Relaxed crystal structures

Li6CrH8 (Fm-3m), relaxed in r2SCAN:
{"group": "Fm-3m", "cell": {"a": 8.092}, "sites": [["Li", "24d", 0, 0.25, 0.25], ["Cr", "4a", 0, 0, 0], ["H", "8c", 0.25, 0.25, 0.25], ["H", "24e", 0.2255, 0, 0]]}

Na6CoBr8 (Fm-3m), relaxed in r2SCAN:
{"group": "Fm-3m", "cell": {"a": 11.778}, "sites": [["Na", "24d", 0, 0.25, 0.25], ["Co", "4a", 0, 0, 0], ["Br", "8c", 0.25, 0.25, 0.25], ["Br", "24e", 0.2244, 0, 0]]}

Li6CoCl8 (Fm-3m), relaxed in r2SCAN:
{"group": "Fm-3m", "cell": {"a": 10.218}, "sites": [["Li", "24d", 0, 0.25, 0.25], ["Co", "4a", 0, 0, 0], ["Cl", "8c", 0.25, 0.25, 0.25], ["Cl", "24e", 0.2394, 0, 0]]}

Ba6PuO8 (Fm-3m), relaxed in r2SCAN:
{"group": "Fm-3m", "cell": {"a": 10.89}, "sites": [["Ba", "24d", 0, 0.25, 0.25], ["Pu", "4a", 0, 0, 0], ["O", "8c", 0.25, 0.25, 0.25], ["O", "24e", 0.2071, 0, 0]]}

NaBr (Fm-3m), relaxed in r2SCAN:
{"group": "Fm-3m", "cell": {"a": 5.948}, "sites": [["Na", "4a", 0, 0, 0], ["Br", "4b", 0.5, 0.5, 0.5]]}

Mg6MnO8 (Fm-3m), relaxed in r2SCAN:
{"group": "Fm-3m", "cell": {"a": 8.363}, "sites": [["Mg", "24d", 0, 0.25, 0.25], ["Mn", "4a", 0, 0, 0], ["O", "8c", 0.25, 0.25, 0.25], ["O", "24e", 0.2284, 0, 0]]}
